Relaxed structures from a DFT study of these cases:
- Hf on Zn's site with added H near the interface of amorphous HfO2 on amorphous InGaZn4O7
- Hf on Zn's site near the interface of amorphous HfO2 on amorphous InGaZn4O7

They can include metastable forms and reference structures, such as a clean host or a free molecule. Learned potentials proposed many of the starting structures, and made any amorphous part.

A periodic cell (Ga11Hf41In11O157Zn43, charge +2), relaxed in r2SCAN:
263
Lattice="11 0 0 0 11 0 0 0 26.5684" pbc="T T T"
O 4.41 8.622 0.097
O 2.957 6.483 0.628
O 10.967 7.126 0.57
In 1.494 2.532 0.835
O 6.803 8.988 0.86
O 9.717 9.511 0.881
Zn 0.148 10.809 1.03
Zn 7.321 7.112 1.078
O 6.158 5.555 1.313
Zn 2.818 8.391 1.309
Zn 5.886 1.797 1.427
O 1.337 4.493 1.473
O 1.839 9.976 1.5
O 5.145 10.984 1.539
In 7.994 10.54 1.561
Zn 4.389 5.99 1.916
O 10.858 1.596 2.008
Zn 3.305 0.047 2.188
Zn 10.139 7.941 2.157
O 7.784 1.455 2.316
Zn 5.553 9.162 2.402
O 2.604 1.858 2.498
O 5.382 3.243 2.604
O 8.883 4.136 2.64
Ga 9.294 2.376 2.73
Zn 6.912 4.361 2.659
O 8.4 7.257 2.766
O 4.25 7.841 2.758
Zn 1.463 5.19 3.219
O 3.434 5.476 3.639
O 7.018 9.955 3.551
Zn 0.965 1.85 3.719
In 3.708 3.223 3.73
O 0.077 6.467 3.692
O 10.229 9.16 3.896
In 9.005 5.697 4.089
O 3.92 10.529 4.06
Zn 5.728 0.175 4.369
Ga 3.715 7.183 4.417
Zn 8.146 8.65 4.386
O 9.941 1.882 4.483
O 1.707 3.546 4.472
O 7.06 4.852 4.606
O 2.169 8.289 4.636
Zn 10.077 10.943 4.641
Ga 0.359 7.943 4.752
O 4.977 2.015 5.016
O 1.206 0.263 5.097
Ga 2.665 10 5.218
Zn 6.338 3.303 5.387
O 8.194 7.187 5.643
O 4.985 7.375 5.707
Zn 0.905 4.647 5.915
O 9.941 4.917 5.861
Zn 6.459 6.12 6.032
O 8.81 10.442 6.032
Zn 9.485 3.012 6.075
O 5.918 10.792 6.398
O 2.138 5.985 6.634
O 10.964 7.952 6.555
Ga 1.102 1.288 6.652
Zn 4.591 1.262 6.737
O 7.694 2.394 6.723
O 5.305 4.453 6.809
Zn 5.24 8.954 6.798
Ga 7.592 0.48 6.919
O 0.369 2.931 6.928
O 3.182 9.423 6.951
Zn 3.565 4.931 7.211
In 9.372 6.527 7.278
Zn 10.025 9.576 7.269
O 2.782 1.076 7.412
Zn 1.74 7.628 7.584
O 0.049 0.229 7.745
O 7.564 5.507 7.958
In 6.569 3.622 8.367
O 6.128 8.27 8.429
O 5.184 2.017 8.458
Ga 2.601 10.397 8.521
O 7.651 0.223 8.735
Zn 0.609 3.879 8.67
O 10.649 5.576 8.707
O 9.168 8.388 8.652
O 2.604 4.056 8.818
O 1.351 9.028 8.899
Zn 3.268 2.246 9.177
Ga 0.229 0.92 9.456
Zn 5.746 0.574 9.569
In 6.733 6.452 9.62
O 4.188 10.284 9.608
Zn 4.594 8.376 9.7
O 10.712 2.604 9.832
O 2.02 0.72 9.87
O 3.08 7.188 9.876
In 7.52 9.343 9.854
O 5.393 4.846 9.962
In 10.629 8.906 10.112
Zn 8.283 1.317 10.443
O 7.383 3.082 10.375
In 3.402 5.201 10.424
Ga 10.208 5.806 10.44
O 10.082 10.905 10.423
O 8.4 6.071 10.892
O 4.037 2.191 11.028
O 0.322 7.162 11.042
O 6.095 7.96 10.968
O 6.85 0.037 11.101
Zn 5.658 3.277 11.391
O 8.879 8.879 11.472
In 3.453 0.06 11.566
Zn 8.393 4.207 11.668
O 10.415 4.522 11.736
Hf 2.141 7.753 11.727
Zn 10.781 2.598 11.8
O 1.895 9.66 11.917
O 2.271 4.661 12.073
O 9.087 1.599 12.32
Zn 9.418 10.619 12.286
Zn 2.739 2.707 12.438
O 3.856 6.836 12.428
Zn 8.357 7.362 12.559
O 4.807 9.773 12.611
Ga 5.269 7.986 12.777
O 1.045 1.821 13.003
Zn 6.461 10.81 13.003
O 5.203 4.009 13.137
Zn 0.439 5.472 13.149
O 3.76 0.986 13.468
O 6.672 7.026 13.51
O 8.207 4.105 13.582
Zn 3.565 5.158 13.622
O 1.451 7.207 13.556
O 6.586 1.641 13.815
O 9.669 6.627 13.836
Zn 1.066 10.962 13.819
Ga 8.325 2.28 13.929
O 10.302 9.983 13.853
Zn 6.512 5.08 14.029
Zn 10.794 8.141 14.33
O 7.312 9.611 14.285
O 2.999 3.263 14.382
Zn 4.138 10.311 14.63
Hf 4.858 2.28 14.7
O 10.952 4.273 14.665
O 4.649 8.294 14.758
O 2.218 9.775 14.874
Hf 1.204 2.756 15.042
O 9.393 1.506 15.208
Hf 9.305 5.274 15.389
O 3.13 5.812 15.428
Hf 2.63 7.762 15.358
Hf 8.863 10.311 15.431
Hf 6.618 7.856 15.608
O 1.067 0.931 15.679
O 7.322 5.892 15.664
O 4.824 0.715 16.027
O 5.158 3.828 16.011
O 0.714 7.72 16.053
O 8.588 8.325 16.13
O 8.25 3.733 16.214
O 7.63 0.423 16.59
O 10.457 9.91 16.577
O 1.895 3.389 16.833
Hf 1.461 10.332 16.935
O 5.406 6.579 17.016
Hf 3.433 4.73 17.143
O 2.983 8.785 17.105
O 5.985 9.109 17.081
O 9.838 5.994 17.158
Hf 8.796 2.069 17.251
Hf 6.648 4.706 17.403
Hf 10.284 7.98 17.51
Hf 5.894 0.09 17.693
O 2.054 0.758 18.143
O 10.27 3.489 18.091
Hf 4.515 7.94 18.195
O 10.215 0.969 18.283
O 7.287 2.864 18.332
O 3.02 6.285 18.366
Hf 0.949 2.335 18.544
O 4.919 4.282 18.492
O 0.598 9.289 18.604
O 7.703 5.832 18.748
O 8.893 8.665 18.928
O 4.703 9.923 18.948
O 7.494 0.294 19.05
O 5.132 1.522 19.224
O 2.326 3.84 19.245
Hf 9.592 5.129 19.206
O 0.254 6.765 19.254
Hf 9.342 10.631 19.608
O 5.657 7.447 19.833
Hf 4.204 3.257 20.095
Hf 1.833 5.684 20.127
Hf 7.214 2.019 20.346
Hf 7.699 7.708 20.275
O 8.659 3.66 20.401
Hf 1.135 8.84 20.442
O 0.63 2.021 20.52
Hf 4.384 0.006 20.567
O 2.425 10.364 20.631
O 2.742 7.575 20.686
O 10.95 4.682 20.773
O 8.993 1.156 20.86
O 8.986 6.414 20.946
O 10.88 10.366 21.039
O 5.91 3.454 21.115
O 3.362 1.711 21.188
O 3.574 4.995 21.228
O 8.353 9.537 21.282
O 6.178 0.549 21.456
Hf 10.02 2.773 21.591
Hf 4.715 7.378 21.681
Hf 1.603 0.793 21.872
O 4.752 9.449 21.864
O 6.746 7.975 22.149
O 10.973 7.968 22.062
O 1.411 5.915 22.337
Hf 10.204 5.916 22.5
O 7.856 2.549 22.678
O 5.752 5.899 22.671
Hf 6.631 10.029 22.693
O 1.692 3.169 22.898
Hf 9.936 9.878 22.872
O 10.838 1.147 22.969
Hf 6.537 4.08 22.99
O 1.562 9.723 23.014
Hf 2.908 4.604 23.146
O 10.3 3.953 23.241
O 3.6 7.369 23.377
O 8.28 5.487 23.452
Hf 1.561 7.693 23.467
O 4.615 3.477 23.631
O 8.305 10.884 23.564
O 2.416 0.966 23.787
O 8.876 8.258 23.775
Hf 7.129 7.088 24.093
O 5.725 0.613 24.248
Hf 0.503 2.478 24.51
O 10.976 6.724 24.499
O 6.089 8.91 24.487
Hf 7.761 1.509 24.642
O 2.462 5.697 24.824
O 10.762 9.716 24.788
Hf 4.071 1.879 24.863
Zn 9.122 4.156 24.931
O 7.172 3.575 24.984
Hf 1.838 10.434 25.008
O 9.536 2.102 25.14
O 5.624 6.123 25.264
O 2.133 8.416 25.301
Hf 3.937 7.16 25.441
O 2.381 2.952 25.539
Hf 9.862 8.107 25.651
O 3.66 0.034 25.792
O 10.971 4.119 25.769
O 8.206 7.001 25.911
Hf 5.566 10.201 26.032
O 0.833 0.906 26.054
O 7.265 0.428 26.326
Zn 5.898 4.401 26.262
O 5.069 2.628 26.411
Hf 1.097 5.657 26.388

A periodic cell (Ga11Hf41In11O157Zn43), relaxed in r2SCAN:
263
Lattice="11 0 0 0 11 0 0 0 26.5684" pbc="T T T"
O 4.387 8.576 0.127
O 10.952 7.077 0.54
O 2.947 6.434 0.648
In 1.506 2.462 0.855
O 6.769 8.937 0.903
O 9.72 9.453 0.87
Zn 0.152 10.754 1.044
Zn 7.332 7.071 1.085
O 6.166 5.519 1.289
Zn 5.871 1.747 1.447
Zn 2.853 8.323 1.443
O 1.291 4.429 1.468
O 1.855 9.921 1.468
O 5.14 10.93 1.545
In 7.991 10.477 1.573
O 10.86 1.536 1.989
Zn 4.417 5.957 1.957
Zn 10.187 7.884 2.175
Zn 3.304 10.984 2.23
O 7.785 1.413 2.271
O 2.618 1.794 2.498
Zn 5.533 9.088 2.489
O 5.365 3.223 2.551
O 8.885 4.101 2.6
Ga 9.292 2.339 2.707
Zn 6.907 4.323 2.664
O 8.425 7.205 2.741
O 4.226 7.758 2.853
Zn 1.455 5.125 3.223
O 3.44 5.367 3.577
O 0.098 6.469 3.649
O 7.032 9.918 3.567
Zn 0.96 1.792 3.727
In 3.724 3.168 3.749
O 10.231 9.112 3.931
In 9.049 5.64 4.08
O 3.942 10.52 4.102
Zn 8.167 8.571 4.325
Zn 5.761 0.179 4.387
O 9.934 1.86 4.443
O 1.696 3.473 4.431
O 7.085 4.858 4.578
Ga 3.596 6.99 4.569
O 2.171 8.301 4.567
Zn 10.096 10.921 4.616
Ga 0.39 7.901 4.79
O 5.036 2.014 5.012
O 1.21 0.232 5.114
Ga 2.67 9.962 5.242
Zn 6.361 3.34 5.445
O 8.287 7.158 5.62
O 5.012 7.364 5.689
O 10.05 4.885 5.846
Zn 1.029 4.582 5.907
Zn 6.51 6.12 6.049
Zn 9.533 2.986 6.06
O 8.934 10.537 6.111
O 2.367 6 6.177
O 5.96 10.793 6.4
O 0.146 7.918 6.641
Ga 1.19 1.217 6.697
O 7.733 2.413 6.716
Zn 5.339 8.938 6.73
Zn 4.645 1.296 6.753
O 5.37 4.497 6.84
Ga 7.626 0.515 6.927
O 0.378 2.825 6.944
O 3.023 9.364 7.025
Zn 10.101 9.533 7.223
In 9.458 6.489 7.267
O 2.869 1.062 7.44
Zn 3.698 5.23 7.396
Zn 2.047 7.566 7.466
O 7.651 5.509 7.948
O 0.432 10.954 7.897
O 6.229 8.305 8.345
In 6.622 3.642 8.382
O 5.213 2.051 8.486
O 9.167 8.385 8.576
Ga 2.549 10.393 8.609
O 7.667 0.276 8.743
Zn 0.619 3.843 8.663
O 10.735 5.584 8.721
O 2.577 4.108 8.823
O 3.438 6.839 8.762
Zn 3.31 2.34 9.163
Ga 0.29 0.916 9.525
Zn 4.548 8.307 9.49
Zn 5.736 0.567 9.553
In 6.738 6.475 9.557
O 1.642 8.933 9.595
O 4.201 10.251 9.633
O 10.661 2.582 9.814
In 7.489 9.386 9.807
O 2.083 0.807 9.927
O 5.372 4.918 10.032
In 10.531 8.89 10.035
Zn 8.278 1.378 10.418
O 7.383 3.138 10.415
In 3.339 5.421 10.362
Ga 10.219 5.821 10.431
O 10.087 10.911 10.415
O 8.408 6.102 10.872
O 6.108 8.037 10.865
O 6.858 0.096 11.105
O 4.019 2.284 11.067
O 0.244 7.204 11.135
Zn 5.613 3.401 11.369
O 8.835 8.917 11.45
In 3.52 0.187 11.561
O 3.711 7.327 11.65
Zn 8.401 4.259 11.665
O 10.447 4.557 11.745
Hf 1.939 8.192 11.672
Zn 10.747 2.63 11.784
O 2.36 4.832 12.166
O 1.836 10.038 12.224
O 9.082 1.625 12.329
Zn 9.399 10.641 12.25
Zn 2.697 2.814 12.422
Zn 8.309 7.379 12.5
Ga 5.215 8.069 12.573
O 4.815 9.87 12.649
O 1.016 1.963 13.043
Zn 6.487 10.869 12.987
Zn 0.533 5.564 13.086
O 5.175 4.063 13.191
O 6.556 7.065 13.404
O 3.759 1.053 13.508
O 1.5 7.406 13.514
O 8.227 4.158 13.597
Zn 1.067 0.033 13.823
Zn 3.533 5.071 13.761
O 9.618 6.701 13.823
O 6.591 1.677 13.859
Ga 8.321 2.326 13.909
O 10.255 10.047 13.859
Zn 6.519 5.134 13.984
Zn 10.75 8.199 14.292
O 7.244 9.621 14.297
O 2.965 3.265 14.443
O 4.534 8.23 14.642
Zn 4.103 10.339 14.594
Hf 4.847 2.292 14.718
O 10.981 4.412 14.671
O 2.211 9.864 15.006
Hf 1.141 2.814 15.051
O 9.372 1.581 15.221
Hf 9.294 5.34 15.365
Hf 2.568 7.817 15.369
Hf 8.816 10.341 15.409
O 3.061 5.853 15.455
Hf 6.549 7.899 15.515
O 7.287 5.954 15.617
O 0.996 0.991 15.709
O 4.808 0.742 16.047
O 5.109 3.861 16.042
O 0.632 7.742 16.024
O 8.525 8.363 16.121
O 8.234 3.811 16.239
O 7.606 0.458 16.579
O 10.397 9.945 16.56
O 1.855 3.432 16.859
O 5.361 6.578 17.002
O 5.884 9.126 16.988
Hf 1.4 10.386 16.952
Hf 8.779 2.11 17.236
Hf 3.413 4.741 17.161
O 9.798 6.032 17.177
O 2.897 8.769 17.174
Hf 6.615 4.736 17.383
Hf 10.207 8.025 17.479
Hf 5.878 0.097 17.682
O 10.249 3.517 18.086
O 2.047 0.793 18.152
Hf 4.483 7.94 18.181
O 10.193 1 18.275
O 7.25 2.863 18.316
O 3.007 6.283 18.399
Hf 0.927 2.36 18.545
O 4.901 4.288 18.515
O 0.451 9.373 18.619
O 7.662 5.834 18.759
O 8.817 8.663 18.909
O 4.721 9.907 18.946
O 7.485 0.276 19.037
O 5.11 1.509 19.22
Hf 9.551 5.137 19.209
O 2.312 3.833 19.27
O 0.281 6.843 19.299
Hf 9.349 10.617 19.582
O 5.626 7.447 19.828
Hf 4.19 3.242 20.1
Hf 1.818 5.679 20.147
Hf 7.196 1.995 20.327
Hf 7.665 7.708 20.285
O 8.638 3.646 20.381
Hf 1.08 8.789 20.408
O 0.616 2.011 20.523
O 2.395 10.329 20.583
Hf 4.354 10.978 20.559
O 10.93 4.683 20.746
O 2.712 7.571 20.719
O 8.979 1.135 20.841
O 8.966 6.413 20.944
O 10.866 10.345 21.046
O 5.895 3.421 21.119
O 3.337 1.68 21.186
O 3.579 5.005 21.223
O 8.344 9.518 21.273
O 6.156 0.523 21.438
Hf 9.996 2.752 21.584
Hf 4.692 7.355 21.678
Hf 1.579 0.741 21.853
O 4.705 9.435 21.879
O 10.953 7.96 22.052
O 6.709 7.981 22.154
O 1.393 5.892 22.333
Hf 10.188 5.903 22.507
O 5.766 5.873 22.635
O 7.854 2.527 22.665
Hf 6.581 10.032 22.717
O 1.711 3.188 22.934
Hf 9.896 9.848 22.858
O 10.827 1.139 22.95
Hf 6.539 4.054 22.989
O 1.593 9.701 22.998
O 10.291 3.936 23.215
Hf 2.928 4.62 23.154
O 3.586 7.268 23.376
Hf 1.555 7.682 23.443
O 8.27 5.466 23.45
O 4.617 3.458 23.632
O 8.283 10.867 23.552
O 2.379 0.951 23.78
O 8.851 8.232 23.762
Hf 7.101 7.066 24.089
O 5.721 0.571 24.218
Hf 0.52 2.441 24.506
O 10.962 6.707 24.462
O 6.061 8.877 24.502
Hf 7.747 1.475 24.662
Hf 4.065 1.846 24.848
O 10.761 9.669 24.754
Zn 9.127 4.119 24.916
O 2.45 5.642 24.852
O 7.179 3.548 24.979
Hf 1.837 10.399 25.004
O 9.533 2.065 25.118
O 5.598 6.08 25.238
O 2.139 8.38 25.27
Hf 3.906 7.118 25.475
O 2.391 2.891 25.571
Hf 9.854 8.073 25.643
O 10.969 4.085 25.732
O 3.661 10.993 25.764
O 8.187 6.984 25.895
O 0.819 0.856 26.039
Hf 5.548 10.147 26.072
O 7.278 0.342 26.304
Zn 5.899 4.359 26.27
O 5.11 2.554 26.372
Hf 1.093 5.601 26.411

A periodic cell (Ga11Hf41In11O157Zn43, charge +1, net moment 1 μB), relaxed in r2SCAN:
263
Lattice="11 0 0 0 11 0 0 0 26.5684" pbc="T T T"
O 4.431 8.621 0.031
O 2.98 6.467 0.6
O 10.966 7.136 0.573
In 1.468 2.582 0.834
O 6.788 8.995 0.882
O 9.714 9.511 0.914
Zn 0.099 10.854 1.028
Zn 7.322 7.128 1.104
O 1.886 10.029 1.167
O 6.156 5.568 1.301
Zn 2.858 8.402 1.279
O 5.166 0.001 1.487
Zn 5.858 1.827 1.462
O 1.316 4.537 1.466
In 7.981 10.544 1.591
Zn 4.38 5.963 1.935
O 10.824 1.621 2.001
Zn 3.299 0.085 2.073
Zn 10.137 7.935 2.203
O 7.749 1.484 2.287
Zn 5.538 9.195 2.44
O 2.58 1.867 2.471
O 5.303 3.3 2.571
O 8.852 4.153 2.649
Zn 6.876 4.365 2.679
O 4.223 7.854 2.721
Ga 9.256 2.391 2.754
O 8.382 7.275 2.785
Zn 1.432 5.218 3.228
O 3.403 5.502 3.645
O 7.011 9.981 3.567
Zn 0.931 1.859 3.707
O 0.052 6.502 3.691
In 3.672 3.226 3.763
O 10.229 9.174 3.932
O 3.907 10.541 3.933
In 8.966 5.716 4.112
Zn 5.697 0.19 4.397
O 1.658 3.561 4.445
Ga 3.686 7.219 4.409
O 9.898 1.884 4.494
Zn 8.142 8.698 4.46
O 7.019 4.846 4.608
O 2.151 8.334 4.595
Zn 10.064 10.948 4.711
Ga 0.358 7.948 4.804
O 4.945 2.03 5.036
O 1.208 0.314 5.074
Ga 2.675 10.051 5.153
Zn 6.319 3.308 5.455
O 8.134 7.193 5.667
O 4.971 7.428 5.675
Zn 0.873 4.658 5.912
O 9.905 4.94 5.872
Zn 6.402 6.138 6.009
Zn 9.457 3.031 6.099
O 8.809 10.391 6.093
O 5.924 10.807 6.391
Ga 1.095 1.348 6.633
O 10.928 7.912 6.585
O 7.686 2.38 6.75
O 2.1 5.948 6.692
Zn 4.578 1.243 6.775
O 5.316 4.503 6.849
O 0.338 2.975 6.938
Zn 5.206 8.964 6.858
O 3.274 9.63 6.859
Ga 7.589 0.462 6.953
Zn 3.558 4.926 7.277
In 9.332 6.552 7.307
O 2.748 1.187 7.432
Zn 10.074 9.56 7.359
O 0.029 0.276 7.706
Zn 1.495 7.345 7.896
O 7.611 5.475 8.024
In 6.574 3.613 8.404
Ga 2.559 10.409 8.438
O 5.161 2.037 8.493
O 6.088 8.277 8.492
Zn 0.635 3.945 8.674
O 10.8 5.736 8.704
O 7.568 0.211 8.78
O 9.234 8.409 8.761
O 1.301 9.052 8.835
O 2.615 4.089 8.9
Zn 3.24 2.255 9.188
Ga 0.158 0.966 9.416
O 4.124 10.336 9.54
Zn 5.69 0.547 9.584
In 6.701 6.453 9.623
O 10.721 2.667 9.805
Zn 4.56 8.445 9.837
O 1.946 0.712 9.851
O 3.005 7.195 9.885
In 7.559 9.327 9.883
O 5.384 4.829 10.017
In 10.728 9.019 10.284
O 9.955 0.001 10.388
O 7.362 3.053 10.434
Ga 10.247 5.896 10.44
Zn 8.206 1.279 10.491
In 3.393 5.243 10.521
O 8.422 6.099 10.878
O 6.162 7.947 11.029
O 3.981 2.128 11.077
O 0.377 7.19 11.109
O 6.734 10.985 11.182
Zn 5.612 3.253 11.392
In 3.278 0.003 11.511
O 8.9 8.919 11.538
Zn 8.412 4.226 11.628
O 10.408 4.539 11.692
Zn 10.757 2.604 11.76
Hf 2.245 7.851 11.786
O 1.421 9.734 11.869
O 3.936 9.049 11.975
O 2.174 4.58 12.139
Zn 2.616 2.692 12.307
Zn 9.365 10.66 12.315
O 9.091 1.62 12.37
O 3.89 6.513 12.379
Zn 8.349 7.355 12.531
Ga 5.192 7.817 12.706
O 1.027 1.721 12.943
Zn 0.494 5.435 13.096
Zn 6.326 10.941 13.078
O 5.224 3.918 13.2
O 4.363 0.5 13.351
O 6.665 6.997 13.512
O 8.26 4.146 13.575
Zn 3.548 4.998 13.647
O 1.528 7.211 13.58
Zn 1.018 10.803 13.688
O 9.688 6.625 13.828
O 10.216 9.954 13.896
O 6.714 1.693 13.997
Ga 8.423 2.337 13.99
Zn 6.536 5.057 13.995
O 3.032 2.903 14.275
Zn 10.813 8.124 14.287
O 7.184 9.651 14.296
O 10.976 4.222 14.631
O 4.62 8.291 14.605
Hf 4.931 2.249 14.736
O 2.215 9.708 14.843
Zn 4.126 10.247 14.86
Hf 1.176 2.63 14.991
O 9.481 1.532 15.267
Hf 9.324 5.243 15.329
O 3.079 5.695 15.419
Hf 2.628 7.674 15.365
Hf 8.808 10.287 15.432
O 1.061 0.813 15.604
Hf 6.601 7.839 15.558
O 7.329 5.875 15.658
O 5.136 3.778 16.043
O 4.779 0.722 16.106
O 0.72 7.764 16.058
O 8.538 8.321 16.103
O 8.251 3.715 16.204
O 7.618 0.451 16.582
O 10.386 9.898 16.624
O 1.916 3.284 16.757
Hf 1.419 10.262 16.885
O 5.385 6.599 16.958
O 5.932 9.12 17.017
O 9.839 5.98 17.105
O 3.019 8.782 17.065
Hf 3.412 4.658 17.173
Hf 8.811 2.062 17.265
Hf 6.669 4.708 17.391
Hf 10.257 7.952 17.505
Hf 5.904 0.088 17.71
O 2.031 0.686 18.096
O 10.305 3.478 18.078
Hf 4.523 7.934 18.182
O 10.238 0.966 18.293
O 7.309 2.896 18.349
O 3.009 6.28 18.325
Hf 0.968 2.284 18.516
O 4.941 4.306 18.502
O 0.609 9.23 18.605
O 7.726 5.84 18.731
O 8.883 8.661 18.912
O 7.528 0.322 19.042
O 4.741 9.904 18.97
O 5.139 1.518 19.215
O 2.365 3.836 19.153
Hf 9.624 5.115 19.179
O 0.234 6.703 19.197
Hf 9.359 10.623 19.616
O 5.674 7.43 19.816
Hf 4.232 3.252 20.092
Hf 1.841 5.675 20.096
Hf 7.718 7.686 20.266
Hf 7.255 2.039 20.364
O 8.7 3.667 20.404
Hf 1.17 8.861 20.446
O 0.69 2.01 20.502
Hf 4.419 0.01 20.579
O 10.996 4.665 20.743
O 2.763 7.564 20.651
O 2.46 10.367 20.664
O 9.034 1.168 20.852
O 9.017 6.403 20.933
O 10.908 10.374 21.037
O 5.929 3.467 21.105
O 3.4 1.711 21.209
O 3.55 4.951 21.208
O 8.382 9.534 21.268
O 6.215 0.549 21.443
Hf 10.084 2.779 21.57
Hf 4.74 7.394 21.672
Hf 1.635 0.798 21.911
O 4.79 9.454 21.867
O 0.005 7.97 22.039
O 6.776 7.971 22.132
O 1.425 5.913 22.322
Hf 10.221 5.923 22.499
O 5.756 5.901 22.629
O 7.847 2.554 22.655
Hf 6.689 10.026 22.677
O 1.692 3.131 22.868
Hf 9.994 9.882 22.894
O 10.849 1.158 22.953
Hf 6.547 4.091 22.994
Hf 2.898 4.578 23.13
O 1.533 9.732 23.059
O 10.318 3.968 23.219
O 8.294 5.498 23.445
O 3.62 7.396 23.364
Hf 1.581 7.692 23.468
O 8.349 10.9 23.537
O 4.622 3.482 23.615
O 2.393 0.955 23.842
O 8.913 8.266 23.766
Hf 7.159 7.101 24.094
O 5.759 0.628 24.232
Hf 0.523 2.463 24.514
O 10.98 6.735 24.491
O 6.154 8.928 24.462
Hf 7.773 1.505 24.634
O 2.463 5.698 24.786
O 10.759 9.75 24.837
Hf 4.089 1.887 24.864
Zn 9.147 4.153 24.918
O 7.196 3.58 24.975
O 9.553 2.117 25.117
Hf 1.857 10.422 25.123
O 5.649 6.111 25.224
O 2.125 8.379 25.307
Hf 3.955 7.135 25.424
O 2.406 2.973 25.532
Hf 9.871 8.126 25.675
O 3.71 0.049 25.778
O -0.001 4.127 25.751
O 8.204 7.036 25.916
Hf 5.609 10.205 26.022
O 0.823 0.953 26.06
O 7.337 0.384 26.29
Zn 5.934 4.405 26.27
O 5.11 2.626 26.392
Hf 1.108 5.686 26.375
